Relaxed structures from a DFT study of an O vacancy holding one H in amorphous In-Zn oxide (In:Zn = 1:2)

They can include metastable forms and reference structures, such as a clean host or a free molecule. Learned potentials proposed many of the starting structures, and made any amorphous part.

A periodic cell (HIn24O83Zn48, charge +1), relaxed in HSE06:
156
Lattice="12.4378 0 0 0 12.4378 0 0 0 12.4378" pbc="T T T"
In 2.245 2.33 0.013
O 0.007 2.004 0.144
Zn 4.316 7.71 0.21
In 11.445 8.332 0.156
In 12.397 12.258 0.22
O 2.087 0.162 0.296
O 10.183 12.178 0.536
O 5.593 0.887 0.783
H 4.655 0.954 0.995
Zn 8.997 1.428 0.958
O 7.584 10.059 1.056
Zn 10.312 5.472 1.211
Zn 5.985 11.216 1.314
O 3.65 3.046 1.411
Zn 6.053 2.982 1.412
O 8.518 4.64 1.434
Zn 3.127 11.401 1.442
O 9.877 7.471 1.523
O 1.624 5.833 1.605
Zn 1.605 7.81 1.609
Zn 7.075 5.942 1.678
Zn 11.904 2.528 1.95
In 3.697 5.265 1.909
O 12.291 8.443 2.057
O 4.228 7.42 2.157
O 7.645 2.132 2.283
O 5.706 4.737 2.288
O 2.164 9.933 2.304
O 11.239 4.356 2.435
O 12.319 11.948 2.356
O 10.278 1.64 2.46
In 8.558 8.934 2.537
Zn 10.352 12.096 2.589
O 1.169 2.562 2.884
Zn 0.324 10.147 2.926
O 7.253 7.388 2.986
O 3.151 0.314 3.13
In 9.201 3.454 3.086
O 6.127 11.88 3.16
Zn 1.19 0.566 3.328
In 0.767 4.819 3.335
Zn 11.15 7.48 3.31
Zn 3.253 8.757 3.264
O 9.221 10.779 3.412
In 3.272 2.534 3.511
Zn 6.582 1.305 3.681
Zn 5.554 7.8 3.727
O 2.91 4.706 3.83
Zn 4.452 11.574 4.059
O 5.309 2.69 4.231
Zn 6.051 4.583 4.257
O 9.587 7.989 4.281
O 4.748 9.527 4.279
O 8.059 4.801 4.439
O 12.307 6.448 4.383
Zn 7.387 11.256 4.478
O 11.879 9.778 4.658
Zn 8.162 6.789 4.846
O 2.594 7.874 4.891
O 10.008 2.696 4.954
O 5.354 6.326 5.027
O 0.667 0.624 5.214
Zn 3.382 6.093 5.181
O 0.365 3.994 5.298
In 9.838 9.816 5.327
O 7.408 0.615 5.36
Zn 9.27 1.017 5.406
Zn 11.919 2.227 5.379
Zn 0.778 8.473 5.393
O 7.68 9.672 5.434
O 2.994 2.296 5.721
Zn 12.291 11.399 5.831
Zn 8.641 3.869 5.995
O 4.053 11.681 5.956
O 10.224 11.906 5.951
Zn 2.46 0.381 6.087
In 3.627 9.477 6.07
O 1.616 10.311 6.095
Zn 4.909 2.634 6.173
In 11.799 5.61 6.284
In 1.812 3.694 6.782
O 6.058 4.169 6.773
O 7.742 7.083 6.824
Zn 5.989 6.157 6.902
O 0.073 7.498 6.925
O 3.08 5.391 6.975
O 10.011 4.878 7.081
O 11.96 2.287 7.34
Zn 7.171 0.886 7.409
O 8.382 2.532 7.369
In 7.304 9.239 7.378
O 9.837 9.494 7.464
O 5.141 1.417 7.722
O 5.153 9.728 7.711
O 2.697 8.551 7.766
O 12.128 11.529 7.899
O 0.592 5.069 7.984
Zn 1.662 6.778 7.985
O 7.702 11.526 8.008
In 4.597 11.815 8.023
Zn 11.377 8.398 8.143
In 9.903 11.644 8.052
Zn 8.856 6.118 8.18
In 1.518 10.316 8.196
O 2.463 12.259 8.175
In 10.267 3.027 8.28
In 0.473 0.934 8.558
O 1.92 2.571 8.591
In 6.729 3.505 8.621
Zn 3.966 5.473 8.737
O 5.448 6.836 8.737
Zn 3.751 2.254 9.096
O 10.186 7.167 9.147
O 10.207 1.074 9.15
In 4.053 8.418 9.284
O 0.236 9.227 9.426
O 4.778 3.906 9.5
O 8.107 4.775 9.484
O 7.457 9.005 9.49
O 7.036 1.72 9.605
Zn 0.851 3.961 9.571
O 2.688 6.634 9.714
Zn 9.399 8.886 9.698
Zn 7.069 10.993 9.794
O 11.32 3.895 9.927
O 9.877 10.811 10.032
O 5.238 11.673 10.058
Zn 11.795 10.84 10.188
Zn 11.09 5.895 10.338
O 2.838 10.284 10.253
Zn 8.736 1.117 10.366
Zn 6.527 7.421 10.366
O 0.499 0.039 10.458
Zn 2.5 12.216 10.732
O 3.635 1.453 10.884
In 5.783 1.097 11.127
O 5.066 8.608 11.111
Zn 1.417 9.191 11.092
O 1.726 4.001 11.281
O 7.634 12.18 11.319
Zn 11.145 2.743 11.424
Zn 4.913 4.423 11.364
O 12.375 6.848 11.476
In 8.166 4.346 11.619
Zn 4.51 10.467 11.585
In 1.899 6.046 11.66
O 9.614 8.817 11.692
O 9.265 2.47 11.773
O 9.844 5.614 11.784
O 6.334 3.282 11.917
O 7.059 6.384 11.98
O 12.349 10.184 12.052
In 8.97 10.786 12.084
Zn 8.74 7.225 12.239
O 3.982 5.738 12.28
O 2.359 8.056 12.302

A periodic cell (HIn24O83Zn48, charge +1), relaxed in r2SCAN:
156
Lattice="12.4378 0 0 0 12.4378 0 0 0 12.4378" pbc="T T T"
O 12.395 1.907 0.022
Zn 5.167 7.215 0.092
In 12.434 12.161 0.054
O 2.177 0.166 0.177
In 2.202 2.364 0.188
In 11.586 8.365 0.305
O 10.296 12.119 0.309
O 6.594 0.753 0.776
Zn 8.397 1.554 1.039
O 7.622 10.04 0.992
Zn 10.339 5.46 1.132
O 8.548 4.678 1.459
O 3.768 3.057 1.555
Zn 5.884 3.058 1.561
O 9.928 7.436 1.565
Zn 6.38 11.442 1.571
O 1.677 5.961 1.668
Zn 2.79 11.643 1.655
Zn 11.734 2.491 1.756
In 3.702 5.302 1.947
O 4.329 7.554 1.908
Zn 7.204 5.906 1.974
Zn 4.269 9.578 1.955
Zn 2.007 7.923 2.203
O 0.015 8.411 2.198
O 12.375 11.934 2.231
O 10.051 1.666 2.261
Zn 10.325 12.15 2.3
O 11.221 4.32 2.376
O 1.157 2.607 2.543
O 5.673 4.881 2.461
O 2.318 9.98 2.478
O 7.451 2.448 2.623
In 8.528 8.989 2.552
Zn 0.368 10.183 2.985
O 7.21 7.459 3.086
In 9.197 3.507 3.16
Zn 11.049 7.459 3.234
O 9.502 10.713 3.203
O 2.983 0.41 3.284
Zn 0.963 0.744 3.276
In 0.711 4.794 3.284
O 6.137 11.998 3.413
In 3.217 2.578 3.613
Zn 5.372 7.725 3.654
Zn 6.536 1.388 3.902
O 2.815 4.696 3.854
O 4.743 9.575 3.91
Zn 4.331 11.656 3.975
O 9.568 8.048 4.31
O 5.199 2.749 4.39
Zn 6.001 4.589 4.424
O 12.117 6.356 4.353
O 8.043 4.872 4.507
O 2.368 7.757 4.455
O 11.955 9.77 4.741
Zn 8.168 6.841 4.866
O 9.865 2.638 5.017
Zn 0.545 8.106 5.043
O 0.487 0.733 5.116
O 5.191 6.378 5.055
Zn 3.222 6.114 5.198
In 9.785 9.978 5.181
O 0.327 3.937 5.283
Zn 6.575 11.337 5.301
Zn 9.071 0.939 5.389
Zn 11.744 2.227 5.433
In 3.341 9.409 5.453
O 7.606 9.78 5.455
O 7.209 0.77 5.681
O 2.912 2.199 5.811
Zn 12.252 11.458 5.759
O 1.828 10.811 5.87
O 4.585 11.408 5.936
O 10.198 11.975 5.935
Zn 2.359 0.306 5.999
Zn 8.482 3.866 6.087
Zn 4.865 2.582 6.303
In 11.755 5.522 6.326
O 6.084 4.191 6.742
O 7.73 7.029 6.81
O 0.135 7.424 6.817
In 1.712 3.618 6.888
Zn 5.9 6.203 6.876
O 2.953 5.392 6.983
O 9.967 4.819 7.121
O 9.811 9.475 7.301
O 12.034 2.285 7.383
O 2.937 8.644 7.391
In 7.581 9.141 7.401
O 8.34 2.673 7.61
Zn 7.182 0.965 7.728
O 12.179 11.535 7.799
O 5.058 1.427 7.878
Zn 11.302 8.371 7.888
Zn 1.614 6.8 7.973
In 1.59 10.266 7.979
O 7.808 11.566 8.03
In 4.552 11.817 8.04
O 0.52 5.038 8.088
In 9.953 11.635 8.062
O 2.499 12.294 8.063
Zn 8.873 6.115 8.164
In 10.321 2.99 8.329
O 5.525 10.008 8.393
In 0.576 0.891 8.594
O 5.354 6.896 8.649
In 6.648 3.629 8.711
O 1.907 2.585 8.77
Zn 3.847 5.589 8.77
O 10.293 7.088 9.051
O 0.203 9.107 9.104
Zn 3.748 2.26 9.231
In 4.109 8.569 9.247
O 10.234 1.066 9.284
O 4.691 4.021 9.421
O 7.657 8.703 9.487
O 7.749 5.196 9.604
Zn 6.908 10.692 9.642
O 6.946 1.797 9.719
Zn 0.799 3.968 9.731
O 2.591 6.849 9.708
Zn 9.59 8.74 9.8
O 2.637 10.029 9.903
O 10.03 10.658 9.941
O 11.251 3.865 10.033
Zn 6.759 6.991 10.043
Zn 11.936 10.694 10.078
Zn 8.636 1.025 10.377
Zn 11.123 5.891 10.365
O 0.677 12.293 10.391
O 4.67 11.832 10.589
Zn 1.288 8.778 10.739
Zn 2.65 11.836 10.765
O 7.562 11.877 10.97
O 3.863 2.088 11.2
O 4.941 8.639 11.229
In 5.788 1.093 11.349
Zn 10.944 2.513 11.386
Zn 4.567 4.007 11.403
O 1.648 4.068 11.447
O 12.436 6.944 11.422
In 8.064 4.386 11.717
O 9.759 5.682 11.742
O 9.069 2.436 11.795
In 1.925 6.094 11.83
O 9.738 8.786 11.766
O 0.051 10.07 11.921
Zn 4.876 10.401 11.998
In 9.005 10.76 11.953
O 6.28 3.368 12.088
O 6.982 6.535 12.08
H 3.186 8.422 12.121
O 3.997 5.626 12.262
Zn 8.698 7.312 12.306
O 2.277 8.18 12.376

A periodic cell (HIn24O83Zn48, charge +1), relaxed in HSE06:
156
Lattice="12.4378 0 0 0 12.4378 0 0 0 12.4378" pbc="T T T"
O 12.395 1.906 0.028
Zn 5.142 7.211 0.088
In 0.009 12.161 0.053
O 2.171 0.18 0.172
In 2.202 2.365 0.165
In 11.593 8.376 0.294
O 10.325 12.091 0.3
O 6.585 0.764 0.758
Zn 8.38 1.583 1.034
O 7.66 10.058 1.005
Zn 10.32 5.469 1.153
O 8.538 4.678 1.47
O 3.731 3.058 1.553
Zn 5.875 3.073 1.559
O 9.938 7.448 1.562
Zn 6.412 11.459 1.579
O 1.666 5.95 1.672
Zn 2.796 11.66 1.651
Zn 11.724 2.491 1.758
In 3.681 5.293 1.944
Zn 7.175 5.916 1.936
O 4.318 7.537 1.916
Zn 4.254 9.556 1.97
Zn 1.999 7.917 2.202
O 0.012 8.417 2.182
O 12.388 11.934 2.227
O 10.034 1.659 2.253
Zn 10.338 12.137 2.285
O 11.209 4.316 2.384
O 5.651 4.889 2.449
O 2.32 9.987 2.468
O 7.44 2.455 2.627
O 1.129 2.614 2.594
In 8.542 8.991 2.552
Zn 0.376 10.18 2.985
O 7.219 7.465 3.071
In 9.188 3.498 3.157
Zn 11.058 7.475 3.239
O 9.506 10.711 3.213
O 2.985 0.419 3.286
Zn 0.965 0.741 3.289
In 0.698 4.783 3.291
O 6.136 12 3.419
In 3.204 2.585 3.613
Zn 5.38 7.719 3.651
O 2.8 4.696 3.847
Zn 6.525 1.394 3.909
O 4.732 9.564 3.931
Zn 4.333 11.651 3.97
O 9.565 8.057 4.304
O 5.183 2.756 4.382
Zn 6.006 4.587 4.403
O 12.108 6.343 4.356
O 8.046 4.854 4.511
O 2.365 7.761 4.469
O 11.956 9.759 4.742
Zn 8.174 6.828 4.847
O 9.869 2.627 5.007
O 0.488 0.721 5.129
O 5.197 6.369 5.051
Zn 0.543 8.092 5.059
Zn 3.229 6.11 5.191
In 9.788 9.977 5.182
O 0.334 3.939 5.302
Zn 6.572 11.347 5.309
Zn 9.089 0.92 5.382
Zn 11.757 2.23 5.451
In 3.331 9.41 5.455
O 7.617 9.799 5.482
O 7.227 0.781 5.673
O 2.909 2.211 5.809
Zn 12.253 11.446 5.772
O 1.828 10.8 5.88
O 4.574 11.428 5.929
O 10.204 11.958 5.95
Zn 2.359 0.305 5.993
Zn 8.516 3.853 6.087
Zn 4.862 2.594 6.302
In 11.765 5.508 6.331
O 6.077 4.183 6.771
O 7.743 7.02 6.804
O 0.128 7.4 6.824
In 1.728 3.627 6.888
Zn 5.915 6.193 6.87
O 2.951 5.395 6.983
O 9.986 4.812 7.129
O 9.82 9.471 7.298
O 12.018 2.263 7.403
O 2.952 8.669 7.389
In 7.617 9.117 7.393
O 8.343 2.692 7.635
Zn 7.184 0.985 7.718
O 12.185 11.534 7.813
O 5.059 1.415 7.871
Zn 11.31 8.364 7.897
Zn 1.608 6.782 7.98
In 1.601 10.266 7.981
O 7.829 11.599 8.032
In 4.545 11.821 8.02
O 0.528 5.019 8.081
In 9.959 11.637 8.07
O 2.501 12.287 8.058
Zn 8.883 6.105 8.169
In 10.323 2.981 8.341
O 5.519 10.037 8.394
In 0.591 0.882 8.582
O 5.351 6.91 8.637
In 6.649 3.639 8.726
O 1.912 2.576 8.752
Zn 3.853 5.604 8.769
O 10.291 7.091 9.06
O 0.217 9.112 9.095
Zn 3.757 2.272 9.228
In 4.114 8.583 9.229
O 10.217 1.07 9.297
O 4.693 4.032 9.422
O 7.657 8.704 9.464
O 7.738 5.203 9.617
Zn 6.928 10.708 9.612
O 6.919 1.811 9.732
Zn 0.796 3.944 9.723
O 2.585 6.855 9.705
Zn 9.584 8.744 9.804
O 2.644 10.031 9.896
O 10.039 10.656 9.934
O 11.25 3.857 10.031
Zn 6.745 7.001 10.045
Zn 11.947 10.698 10.071
Zn 8.609 1.03 10.374
Zn 11.11 5.888 10.381
O 0.674 12.311 10.387
O 4.662 11.846 10.595
Zn 1.302 8.776 10.729
Zn 2.644 11.844 10.754
O 7.571 11.862 10.974
O 3.866 2.094 11.198
O 4.933 8.622 11.207
In 5.772 1.089 11.347
Zn 10.939 2.482 11.368
Zn 4.573 4.012 11.401
O 1.646 4.066 11.442
O 12.429 6.933 11.443
In 8.066 4.387 11.726
O 9.062 2.445 11.79
O 9.746 5.673 11.752
In 1.912 6.085 11.838
O 9.745 8.794 11.767
O 0.062 10.071 11.912
In 9.017 10.763 11.947
Zn 4.862 10.392 11.97
O 6.285 3.394 12.096
O 6.98 6.553 12.107
H 3.186 8.402 12.097
O 3.975 5.62 12.269
Zn 8.711 7.313 12.308
O 2.284 8.164 12.363

A periodic cell (HIn24O83Zn48, charge +1), relaxed in r2SCAN:
156
Lattice="12.4378 0 0 0 12.4378 0 0 0 12.4378" pbc="T T T"
O 12.435 1.999 0.028
In 2.217 2.327 0.031
In 12.389 12.233 0.059
O 2.117 0.101 0.245
Zn 4.379 7.685 0.164
In 11.422 8.3 0.153
O 10.291 12.186 0.361
O 6.697 0.791 0.702
Zn 8.538 1.608 1.021
O 7.701 10.101 1.04
Zn 10.309 5.425 1.139
O 3.585 3.229 1.291
O 8.517 4.657 1.454
O 9.867 7.405 1.514
Zn 5.875 2.83 1.577
O 1.588 5.933 1.597
Zn 1.552 7.925 1.564
Zn 7.043 5.938 1.718
Zn 6.84 11.639 1.705
Zn 11.804 2.572 1.789
Zn 2.391 11.562 1.82
In 3.683 5.338 1.914
O 4.283 7.459 2.118
O 12.21 8.453 2.084
O 12.433 11.935 2.234
O 10.164 1.696 2.296
O 5.67 4.758 2.323
O 11.229 4.381 2.424
O 2.047 9.814 2.415
Zn 10.365 12.205 2.362
H 4.949 1.64 2.533
In 8.621 8.95 2.531
O 1.183 2.622 2.627
O 7.56 2.34 2.654
O 7.294 7.414 2.995
Zn 0.106 10.144 3.004
In 9.194 3.536 3.178
Zn 11.067 7.349 3.225
O 9.72 10.627 3.166
Zn 0.895 0.839 3.309
In 0.774 4.794 3.278
Zn 3.18 8.59 3.294
O 2.891 0.191 3.43
O 6.204 11.983 3.423
In 3.409 2.54 3.468
Zn 5.589 7.836 3.684
O 2.869 4.696 3.814
Zn 4.414 11.49 3.843
Zn 6.385 1.492 3.944
O 4.679 9.522 4.156
Zn 6.097 4.692 4.255
O 9.633 8.025 4.306
O 12.31 6.463 4.355
O 8.093 4.905 4.492
O 5.25 2.981 4.56
Zn 8.223 6.829 4.84
O 12.039 9.755 4.849
O 9.882 2.695 5.027
O 5.322 6.418 5.039
O 2.607 7.773 4.971
O 0.433 0.681 5.129
O 0.282 3.949 5.215
Zn 0.711 8.156 5.203
In 9.825 9.947 5.204
Zn 9.125 0.989 5.348
Zn 3.403 5.943 5.26
Zn 6.691 11.446 5.306
Zn 11.729 2.221 5.36
O 7.636 9.814 5.358
Zn 2.507 0.219 5.606
O 7.269 0.855 5.623
O 2.898 2.097 5.618
Zn 12.321 11.429 5.827
O 4.68 11.644 5.868
O 10.196 11.971 5.914
In 3.751 9.481 6.045
Zn 8.381 3.926 6.132
O 2.043 10.823 6.082
In 11.785 5.559 6.276
Zn 4.723 2.997 6.4
In 1.702 3.454 6.727
O 6.375 4.289 6.848
O 3.456 4.706 6.829
O 7.786 7.117 6.79
Zn 6.018 6.207 6.867
O 12.424 7.487 6.889
O 9.994 4.887 7.11
O 12.092 2.336 7.31
In 7.406 9.186 7.31
O 9.771 9.53 7.335
Zn 7.166 1.086 7.633
O 8.419 2.662 7.6
O 2.64 8.553 7.645
O 5.168 9.676 7.749
O 5.098 1.61 7.814
O 12.206 11.509 7.827
O 0.751 5.09 7.886
O 7.69 11.589 7.904
In 4.645 11.953 7.931
Zn 11.287 8.507 8.005
In 9.903 11.66 8.011
In 10.362 3.025 8.235
Zn 8.858 6.147 8.166
Zn 1.363 7.008 8.201
In 1.643 10.387 8.159
O 2.61 12.27 8.5
In 0.517 0.917 8.574
O 5.352 6.695 8.648
O 1.923 2.541 8.678
Zn 3.801 5.343 8.652
In 6.69 3.664 8.791
O 10.339 1.059 9.146
O 10.245 7.168 9.076
In 4.05 8.259 9.142
Zn 3.754 2.233 9.212
O 0.337 9.123 9.263
O 7.468 8.888 9.421
Zn 0.887 4.017 9.54
O 4.716 3.93 9.604
O 7.774 5.253 9.645
O 2.62 6.605 9.638
Zn 7.152 10.89 9.642
O 7.09 1.829 9.687
Zn 9.393 8.787 9.713
O 11.342 3.933 9.904
O 9.99 10.672 9.901
O 5.342 11.758 9.982
Zn 11.878 10.712 10.093
Zn 6.606 7.059 10.206
O 2.867 10.171 10.206
Zn 11.073 5.907 10.318
Zn 8.831 1.144 10.355
O 0.549 12.352 10.413
Zn 2.598 12.212 10.645
Zn 4.699 10.264 10.882
O 3.758 1.433 11.016
O 5.14 8.457 11.017
Zn 1.426 9.095 11.022
O 7.808 12.048 11.005
O 1.744 4.014 11.248
In 5.925 1.093 11.25
Zn 11.065 2.77 11.404
O 12.386 6.866 11.415
Zn 4.752 4.28 11.51
In 8.054 4.388 11.729
O 9.799 5.633 11.74
In 1.888 6.039 11.706
O 9.59 8.768 11.683
O 9.194 2.521 11.784
O 12.384 10.088 11.97
In 9.074 10.784 11.982
O 6.257 3.262 12.068
O 6.982 6.4 12.111
O 3.956 5.776 12.258
Zn 8.656 7.237 12.274
O 2.404 8.075 12.292

A periodic cell (HIn24O83Zn48, charge +1), relaxed in HSE06:
156
Lattice="12.4378 0 0 0 12.4378 0 0 0 12.4378" pbc="T T T"
O 12.431 2.007 0.036
In 2.205 2.334 0.02
Zn 4.355 7.672 0.15
In 11.428 8.314 0.142
In 12.399 12.241 0.052
O 2.107 0.12 0.245
O 10.324 12.149 0.349
O 6.686 0.784 0.69
Zn 8.505 1.644 1.017
O 7.726 10.113 1.048
Zn 10.289 5.436 1.165
O 3.537 3.242 1.29
O 8.507 4.655 1.462
O 9.874 7.416 1.512
Zn 1.553 7.918 1.55
Zn 5.858 2.853 1.586
O 1.575 5.928 1.602
Zn 7.032 5.942 1.71
Zn 6.841 11.643 1.709
Zn 11.789 2.569 1.799
Zn 2.371 11.566 1.819
In 3.659 5.34 1.909
O 4.255 7.462 2.117
O 12.208 8.456 2.064
O 0.014 11.934 2.228
O 10.137 1.685 2.281
O 5.644 4.778 2.317
Zn 10.378 12.188 2.337
O 11.217 4.376 2.436
O 2.054 9.798 2.388
H 4.891 1.643 2.523
In 8.634 8.951 2.526
O 7.54 2.36 2.655
O 1.153 2.627 2.668
O 7.294 7.431 2.983
Zn 0.122 10.137 2.997
In 9.188 3.527 3.179
Zn 11.082 7.374 3.236
O 9.701 10.632 3.18
Zn 0.904 0.833 3.326
In 0.763 4.787 3.283
Zn 3.182 8.609 3.315
O 2.885 0.166 3.432
O 6.198 11.984 3.425
In 3.404 2.556 3.47
Zn 5.578 7.821 3.668
O 2.858 4.699 3.805
Zn 4.418 11.489 3.864
Zn 6.39 1.493 3.951
Zn 6.103 4.686 4.239
O 4.682 9.516 4.181
O 9.628 8.035 4.298
O 12.304 6.451 4.363
O 8.1 4.897 4.492
O 5.248 2.983 4.556
Zn 8.224 6.829 4.828
O 12.043 9.75 4.841
O 9.888 2.681 5.016
O 5.332 6.409 5.035
O 2.612 7.78 4.987
O 0.429 0.673 5.141
O 0.297 3.956 5.233
Zn 3.414 5.942 5.246
Zn 0.711 8.145 5.217
In 9.823 9.945 5.205
Zn 9.142 0.973 5.344
Zn 6.691 11.451 5.313
Zn 11.744 2.234 5.378
O 7.646 9.825 5.387
Zn 2.497 0.219 5.596
O 7.288 0.855 5.618
O 2.89 2.103 5.601
Zn 12.313 11.42 5.836
O 4.686 11.639 5.887
O 10.202 11.954 5.926
Zn 8.399 3.918 6.134
In 3.755 9.487 6.06
O 2.055 10.817 6.099
In 11.802 5.549 6.288
Zn 4.733 2.997 6.397
In 1.722 3.46 6.723
O 3.464 4.705 6.824
O 7.794 7.116 6.788
O 6.386 4.275 6.864
Zn 6.038 6.191 6.859
O 12.424 7.471 6.897
O 10.016 4.879 7.114
O 12.092 2.333 7.329
In 7.423 9.176 7.314
O 9.781 9.529 7.331
Zn 7.168 1.096 7.625
O 8.425 2.672 7.621
O 2.65 8.565 7.661
O 5.097 1.593 7.806
O 5.165 9.674 7.753
O 12.219 11.513 7.836
O 0.771 5.084 7.879
O 7.706 11.605 7.901
In 4.64 11.95 7.938
Zn 11.294 8.502 8.01
In 9.904 11.655 8.013
In 10.365 3.012 8.24
Zn 8.875 6.142 8.164
Zn 1.377 7.004 8.198
In 1.651 10.39 8.165
O 2.613 12.266 8.494
In 0.538 0.911 8.557
Zn 3.815 5.336 8.65
O 5.359 6.691 8.637
O 1.932 2.534 8.658
In 6.702 3.667 8.802
O 10.314 1.052 9.135
O 10.244 7.173 9.087
In 4.063 8.242 9.129
Zn 3.765 2.231 9.209
O 0.343 9.138 9.257
O 7.469 8.895 9.409
Zn 0.88 3.995 9.526
O 4.728 3.926 9.602
O 2.632 6.602 9.634
Zn 7.158 10.909 9.625
O 7.069 1.836 9.695
O 7.779 5.246 9.65
Zn 9.388 8.795 9.717
O 11.339 3.926 9.898
O 9.995 10.671 9.894
O 5.347 11.76 9.977
Zn 11.883 10.727 10.086
Zn 6.605 7.057 10.202
O 2.858 10.202 10.22
Zn 8.814 1.146 10.349
Zn 11.062 5.904 10.333
O 0.541 12.382 10.406
Zn 2.585 12.226 10.645
Zn 4.687 10.264 10.862
O 3.763 1.438 11.018
O 5.121 8.455 10.999
Zn 1.431 9.108 11.018
O 7.815 12.039 11.008
O 1.738 4.013 11.238
In 5.921 1.097 11.252
Zn 11.057 2.765 11.401
O 12.379 6.859 11.432
Zn 4.744 4.27 11.51
In 8.05 4.395 11.737
In 1.879 6.031 11.699
O 9.599 8.778 11.686
O 9.183 2.53 11.776
O 9.797 5.614 11.753
O 12.392 10.094 11.959
In 9.078 10.785 11.976
O 6.26 3.273 12.076
O 6.997 6.41 12.105
O 3.939 5.765 12.26
Zn 8.681 7.231 12.273
O 2.39 8.055 12.272
